Relaxed structures: Pnma Ni2Si(001) on Pa-3 PdAs2(100)

6 cells of Ni2Si(001) on 3 of PdAs2(100), with [1-10] along [010]; the film is strained by +3.3% and −3.7% in the plane and +0.7% along its normal. The learned potential PET-MAD placed the film on the substrate, for up to three pairs of terminations. DFT then relaxed up to 6 Å on each side of the interface, with the rest of the substrate held and the rest of the film rigid, and the same atoms of each slab alone.

The interface (48 As, 96 Ni, 24 Pd and 48 Si atoms), relaxed in r2SCAN+rVV10:
216
Lattice="6.01 0 0 0 18.0301 0 0 0 38.4" pbc="T T F"
As 5.234 0.868 6.744
As 3.777 3.872 6.742
As 5.234 6.878 6.744
As 3.777 9.882 6.742
As 5.234 12.889 6.744
As 3.777 15.892 6.742
Pd 3.049 0.061 7.497
Pd 5.965 3.07 7.495
Pd 3.049 6.071 7.497
Pd 5.965 9.08 7.495
Pd 3.049 12.081 7.497
Pd 5.965 15.09 7.495
As 2.318 2.389 7.97
As 0.685 5.396 7.97
As 2.318 8.399 7.97
As 0.685 11.406 7.97
As 2.318 14.409 7.97
As 0.685 17.416 7.97
As 5.302 2.295 9.726
As 3.713 5.301 9.73
As 5.302 8.305 9.726
As 3.713 11.311 9.73
As 5.302 14.315 9.726
As 3.713 17.321 9.73
Pd 2.995 2.997 10.398
Pd 0.011 6.003 10.4
Pd 2.995 9.007 10.398
Pd 0.011 12.013 10.4
Pd 2.995 15.017 10.398
Pd 0.011 18.023 10.4
As 2.297 0.705 11.082
As 0.71 3.709 11.08
As 2.297 6.715 11.082
As 0.71 9.719 11.08
As 2.297 12.725 11.082
As 0.71 15.729 11.08
As 5.267 0.646 12.703
As 3.664 3.665 12.706
As 5.307 6.716 12.698
As 3.724 9.72 12.688
As 5.355 12.686 12.726
As 3.657 15.702 12.729
Pd 5.954 2.96 13.364
Pd 3.019 5.982 13.373
Pd 0.023 9.01 13.376
Pd 3.041 12.012 13.391
Pd 5.969 15.003 13.402
Pd 2.935 18 13.406
As 0.706 5.272 13.978
As 2.327 8.309 14.028
As 2.249 2.253 14.07
As 0.76 11.293 14.106
As 2.258 14.296 14.097
As 0.6 17.291 14.148
As 5.202 2.272 15.664
As 3.777 5.23 15.7
As 5.359 8.343 15.707
As 3.794 11.333 15.727
As 5.159 14.254 15.682
As 3.47 17.343 15.746
Pd 0.028 6.03 16.253
Pd 3.071 9.048 16.347
Pd 2.963 2.99 16.383
Pd 2.85 15.075 16.447
Pd 0.08 12.01 16.456
Pd 5.731 18.023 16.461
As 2.32 6.768 16.808
As 0.687 3.738 16.872
As 2.004 0.789 17.175
As 0.787 9.687 17.208
As 2.43 12.771 17.153
As 0.374 15.702 17.209
Si 4.377 0.67 18.501
Si 3.756 9.686 18.594
Si 5.48 12.753 18.618
Si 2.276 16.023 18.658
Ni 1.503 2.54 18.834
Si 5.453 4.031 18.843
Ni 3.544 5.341 18.928
Ni 1.514 11.496 18.866
Ni 3.658 14.18 18.907
Si 1.525 6.918 18.959
Ni 5.717 8.421 18.952
Ni 5.99 17.188 19.021
Ni 2.316 0.106 19.405
Ni 0.191 14.716 19.526
Ni 3.983 2.601 19.67
Ni 3.87 11.686 19.745
Ni 1.974 8.965 19.823
Ni 5.779 5.977 19.922
Si 3.961 7.325 20.03
Si 0.334 1.127 20.207
Si 2.251 4.087 20.242
Si 0.105 10.26 20.205
Si 4.428 16.029 20.21
Si 2.146 13.201 20.255
Ni 4.303 0.289 20.841
Ni 0.096 12.45 20.81
Ni 2.247 15.452 20.819
Ni 0.169 3.381 20.858
Ni 4.146 9.429 20.891
Ni 2.127 6.27 20.958
Ni 2.205 1.884 21.415
Ni 2.1 10.929 21.448
Ni 4.171 13.912 21.42
Ni 4.162 4.814 21.458
Ni 0.191 7.972 21.461
Ni 0.256 16.915 21.49
Si 4.255 2.591 22.039
Si 0.236 14.666 21.987
Si 2.297 17.667 21.956
Si 2.231 8.65 22.113
Si 4.161 11.682 22.082
Si 0.167 5.657 22.15
Ni 4.053 7.215 22.387
Ni 0.05 1.232 22.468
Ni 2.003 4.222 22.497
Ni 5.979 10.294 22.48
Ni 2.014 13.258 22.5
Ni 4.054 16.255 22.456
Ni 3.701 0.792 23.316
Ni 5.702 3.773 23.337
Ni 1.708 6.811 23.344
Ni 3.688 9.828 23.345
Ni 5.688 12.845 23.308
Ni 1.698 15.839 23.306
Si 1.52 2.377 23.698
Si 3.51 5.402 23.682
Si 5.49 8.411 23.689
Si 1.484 11.419 23.71
Si 3.508 14.429 23.692
Si 5.513 17.424 23.697
Ni 1.538 0.154 24.347
Ni 3.541 3.159 24.347
Ni 5.544 6.164 24.347
Ni 1.538 9.169 24.347
Ni 3.541 12.174 24.347
Ni 5.544 15.179 24.347
Ni 5.544 1.654 24.949
Ni 1.538 4.659 24.949
Ni 3.541 7.664 24.949
Ni 5.544 10.669 24.949
Ni 1.538 13.674 24.949
Ni 3.541 16.679 24.949
Si 3.517 0.878 25.618
Si 5.52 3.884 25.618
Si 1.513 6.889 25.618
Si 3.517 9.894 25.618
Si 5.52 12.899 25.618
Si 1.513 15.904 25.618
Ni 1.701 2.299 25.969
Ni 3.704 5.304 25.969
Ni 5.708 8.309 25.969
Ni 1.701 11.314 25.969
Ni 3.704 14.319 25.969
Ni 5.708 17.324 25.969
Ni 3.997 2.75 26.836
Ni 6.001 5.755 26.836
Ni 1.994 8.76 26.836
Ni 3.997 11.765 26.836
Ni 6.001 14.77 26.836
Ni 1.994 17.775 26.836
Si 0.181 1.156 27.188
Si 2.184 4.161 27.188
Si 4.187 7.166 27.188
Si 0.181 10.171 27.188
Si 2.184 13.176 27.188
Si 4.187 16.181 27.188
Ni 4.145 0.394 27.862
Ni 0.139 3.399 27.862
Ni 2.142 6.404 27.862
Ni 4.145 9.409 27.862
Ni 0.139 12.414 27.862
Ni 2.142 15.419 27.862
Ni 2.149 1.9 28.45
Ni 4.153 4.905 28.45
Ni 0.146 7.91 28.45
Ni 2.149 10.915 28.45
Ni 4.153 13.92 28.45
Ni 0.146 16.925 28.45
Si 4.19 2.654 29.114
Si 0.183 5.659 29.114
Si 2.187 8.664 29.114
Si 4.19 11.669 29.114
Si 0.183 14.674 29.114
Si 2.187 17.679 29.114
Ni 5.995 1.26 29.426
Ni 1.988 4.266 29.426
Ni 3.992 7.271 29.426
Ni 5.995 10.275 29.426
Ni 1.988 13.28 29.426
Ni 3.992 16.285 29.426
Ni 3.658 0.823 30.358
Ni 5.661 3.828 30.358
Ni 1.655 6.833 30.358
Ni 3.658 9.838 30.358
Ni 5.661 12.843 30.358
Ni 1.655 15.848 30.358
Si 1.442 2.454 30.904
Si 3.445 5.459 30.904
Si 5.449 8.464 30.904
Si 1.442 11.47 30.904
Si 3.445 14.475 30.904
Si 5.449 17.48 30.904
Ni 1.505 0.187 31.218
Ni 3.509 3.192 31.218
Ni 5.512 6.197 31.218
Ni 1.505 9.202 31.218
Ni 3.509 12.207 31.218
Ni 5.512 15.212 31.218
Ni 5.467 1.702 31.701
Ni 1.46 4.707 31.701
Ni 3.464 7.712 31.701
Ni 5.467 10.717 31.701
Ni 1.46 13.722 31.701
Ni 3.464 16.727 31.701

The strained slab of Pnma Ni2Si(001) alone (96 Ni and 48 Si atoms), relaxed in r2SCAN+rVV10:
144
Lattice="6.01 0 0 0 18.0301 0 0 0 26.88" pbc="T T F"
Si 3.692 0.83 6.898
Si 5.694 3.836 6.899
Si 1.688 6.84 6.898
Si 3.692 9.845 6.898
Si 5.695 12.851 6.898
Si 1.688 15.855 6.898
Ni 1.675 2.31 7.219
Ni 3.678 5.316 7.219
Ni 5.682 8.32 7.219
Ni 1.675 11.325 7.219
Ni 3.678 14.331 7.219
Ni 5.682 17.335 7.219
Ni 3.996 2.812 8.009
Ni 6 5.817 8.009
Ni 1.994 8.821 8.009
Ni 3.996 11.827 8.009
Ni 5.999 14.832 8.01
Ni 1.994 17.836 8.009
Si 2.153 4.188 8.35
Si 4.156 7.193 8.35
Si 2.153 13.203 8.35
Si 4.155 16.209 8.349
Si 0.151 1.182 8.351
Si 0.15 10.198 8.35
Ni 4.168 0.386 9.106
Ni 0.16 3.39 9.106
Ni 2.164 6.395 9.106
Ni 4.167 9.4 9.106
Ni 0.16 12.405 9.106
Ni 2.163 15.41 9.106
Ni 2.176 1.881 9.679
Ni 4.18 4.886 9.679
Ni 0.173 7.891 9.679
Ni 2.176 10.896 9.679
Ni 4.18 13.901 9.679
Ni 0.174 16.907 9.679
Si 4.215 2.64 10.312
Si 0.209 5.645 10.312
Si 2.212 8.649 10.312
Si 4.215 11.655 10.312
Si 0.209 14.66 10.312
Si 2.213 17.664 10.312
Ni 0.022 1.229 10.666
Ni 2.025 4.234 10.666
Ni 4.029 7.239 10.666
Ni 0.022 10.244 10.666
Ni 2.025 13.249 10.666
Ni 4.029 16.254 10.665
Ni 3.7 0.798 11.567
Ni 5.703 3.803 11.567
Ni 1.696 6.808 11.567
Ni 3.7 9.813 11.567
Ni 5.703 12.818 11.567
Ni 1.696 15.823 11.567
Si 1.496 2.401 11.913
Si 3.5 5.406 11.913
Si 5.503 8.412 11.913
Si 1.496 11.416 11.913
Si 3.5 14.421 11.913
Si 5.503 17.426 11.913
Ni 1.533 0.159 12.574
Ni 3.537 3.164 12.574
Ni 5.54 6.169 12.574
Ni 1.533 9.174 12.574
Ni 3.537 12.179 12.574
Ni 5.54 15.184 12.574
Ni 5.54 1.659 13.176
Ni 1.533 4.664 13.176
Ni 3.537 7.669 13.176
Ni 5.54 10.674 13.176
Ni 1.533 13.68 13.176
Ni 3.537 16.684 13.176
Si 3.512 0.884 13.845
Si 5.516 3.889 13.845
Si 1.509 6.894 13.845
Si 3.512 9.899 13.845
Si 5.516 12.904 13.845
Si 1.509 15.909 13.845
Ni 1.697 2.305 14.196
Ni 3.7 5.31 14.196
Ni 5.704 8.315 14.196
Ni 1.697 11.32 14.196
Ni 3.7 14.325 14.196
Ni 5.704 17.33 14.196
Ni 3.993 2.755 15.063
Ni 5.996 5.76 15.063
Ni 1.99 8.765 15.063
Ni 3.993 11.77 15.063
Ni 5.996 14.775 15.063
Ni 1.99 17.78 15.063
Si 0.176 1.161 15.415
Si 2.18 4.166 15.415
Si 4.183 7.171 15.415
Si 0.176 10.177 15.415
Si 2.18 13.181 15.415
Si 4.183 16.186 15.415
Ni 4.141 0.399 16.089
Ni 0.135 3.404 16.089
Ni 2.138 6.409 16.089
Ni 4.141 9.414 16.089
Ni 0.135 12.419 16.089
Ni 2.138 15.424 16.089
Ni 2.145 1.905 16.677
Ni 4.149 4.91 16.677
Ni 0.142 7.915 16.677
Ni 2.145 10.92 16.677
Ni 4.149 13.925 16.677
Ni 0.142 16.93 16.677
Si 4.186 2.659 17.341
Si 0.179 5.664 17.341
Si 2.183 8.669 17.341
Si 4.186 11.674 17.341
Si 0.179 14.679 17.341
Si 2.183 17.684 17.341
Ni 5.991 1.266 17.652
Ni 1.984 4.271 17.652
Ni 3.988 7.276 17.652
Ni 5.991 10.281 17.652
Ni 1.984 13.286 17.652
Ni 3.988 16.291 17.652
Ni 3.654 0.828 18.585
Ni 5.657 3.833 18.585
Ni 1.65 6.838 18.585
Ni 3.654 9.843 18.585
Ni 5.657 12.848 18.585
Ni 1.65 15.853 18.585
Si 1.438 2.46 19.13
Si 3.441 5.465 19.13
Si 5.444 8.47 19.13
Si 1.438 11.475 19.13
Si 3.441 14.48 19.13
Si 5.444 17.485 19.13
Ni 1.501 0.192 19.445
Ni 3.505 3.197 19.445
Ni 5.508 6.202 19.445
Ni 1.501 9.207 19.445
Ni 3.505 12.212 19.445
Ni 5.508 15.217 19.445
Ni 5.463 1.707 19.928
Ni 1.456 4.712 19.928
Ni 3.459 7.717 19.928
Ni 5.463 10.722 19.928
Ni 1.456 13.727 19.928
Ni 3.459 16.732 19.928
